Relaxed structures from a DFT study of the etch step (*O)3Si(SH) + H2O(g) → (*O)2Si(OH)(SH) + *OH (H2O breaking the Si-O back bond) on α-cristobalite SiO2(101) with 4.9 single silanols per nm²

They can include metastable forms, forms that only their symmetry keeps from distorting, and reference structures, such as a clean host or a free molecule. Many lattices were held, and may come from another functional. Learned potentials proposed many of the starting structures, and made any amorphous part.

A slab (18 H, 64 O, 1 S and 32 Si atoms), relaxed in r2SCAN+rVV10 with the first 40 atoms held:
115
Lattice="12.8567 0 0 -2.0524 12.6918 0 0 0 25" pbc="T T F"
H 7.08 2.814 6
H 3.353 5.987 6
H -0.375 9.16 6
H 8.755 12.333 6
H 1.73 0.184 6.474
H 10.859 3.357 6.474
H 7.132 6.53 6.474
H 3.405 9.703 6.474
O 5.86 1.102 7.332
O 2.133 4.275 7.332
O 11.262 7.448 7.332
O 7.535 10.621 7.332
Si 6.589 2.542 7.355
Si 2.862 5.715 7.355
Si -0.866 8.888 7.355
Si 8.264 12.061 7.355
Si 2.254 0.294 7.843
O 9.266 0.518 7.774
Si 11.383 3.467 7.843
O 5.539 3.691 7.774
Si 7.656 6.64 7.843
O 1.812 6.864 7.774
Si 3.929 9.813 7.843
O 10.942 10.037 7.774
O 0 2.816 7.898
O 9.129 5.989 7.898
O 5.402 9.162 7.898
O 1.675 12.335 7.898
Si 5.232 0.017 8.345
O 2.383 1.84 8.29
Si 1.505 3.19 8.345
O 11.512 5.013 8.29
Si 10.634 6.363 8.345
O 7.785 8.186 8.29
Si 6.907 9.536 8.345
O 4.058 11.358 8.29
O 7.806 2.577 8.414
O 4.078 5.75 8.414
O 0.351 8.923 8.414
O 9.48 12.096 8.414
Si 5.382 4.896 8.846
Si 9.102 1.715 8.858
O 10.406 2.669 8.869
O 6.68 5.853 8.863
Si 1.651 8.065 8.852
O 2.953 9.022 8.863
Si 10.782 11.238 8.855
O -0.773 12.196 8.864
O 5.252 0.646 9.835
O 1.512 3.84 9.822
O 10.637 7.026 9.817
O 6.971 10.184 9.814
O 5.217 4.312 10.342
O 1.456 7.475 10.341
O 8.878 1.114 10.355
O 10.608 10.666 10.354
H 5.32 11.979 10.938
O -0.049 2.273 11.244
O 5.434 8.57 11.247
Si 6.225 9.978 11.226
Si 4.554 0.555 11.293
Si 0.795 3.656 11.251
O 9.063 5.509 11.265
Si 9.934 6.876 11.257
O 5.137 11.167 11.428
O 1.758 11.821 11.407
O 3.5 1.77 11.506
O -0.185 4.908 11.539
O 8.973 8.135 11.561
Si 9.351 1.46 11.881
Si 5.65 4.588 11.876
Si 1.914 7.743 11.875
Si 11.059 10.952 11.888
O 9.521 3.053 12.064
O 3.379 7.123 12.147
O 10.794 0.812 12.18
O 7.104 3.962 12.217
O 5.777 6.157 12.205
O 2.033 9.319 12.174
O -0.331 10.359 12.187
O -1.709 12.535 12.185
O 5.714 0.786 12.385
Si 12.349 1.198 12.375
O 1.927 3.657 12.41
Si 8.66 4.386 12.364
O 11.092 6.856 12.39
Si 4.924 7.518 12.377
O 7.347 10.049 12.39
Si 1.228 10.693 12.452
Si 3.292 2.842 12.716
Si -0.431 5.997 12.716
Si 8.701 9.226 12.734
O 4.555 3.855 12.81
O 0.837 6.995 12.83
O 9.968 10.226 12.842
O 8.272 0.828 12.9
Si 6.81 0.558 13.549
O -0.252 1.842 13.849
O 5.13 8.174 13.846
H 4.929 11.03 13.763
O 8.944 4.941 13.863
O 1.441 11.196 13.974
O 3.041 2.123 14.146
H 9.87 4.949 14.148
O -0.793 5.245 14.116
O 8.346 8.498 14.144
H 0.633 1.721 14.219
H 6.036 8.23 14.181
O 4.591 11.791 14.249
H -0.325 4.43 14.332
H 2.351 11.276 14.29
H 6.456 2.953 14.436
H 8.903 7.777 14.452
H 3.824 1.845 14.646
S 6.392 1.839 15.185
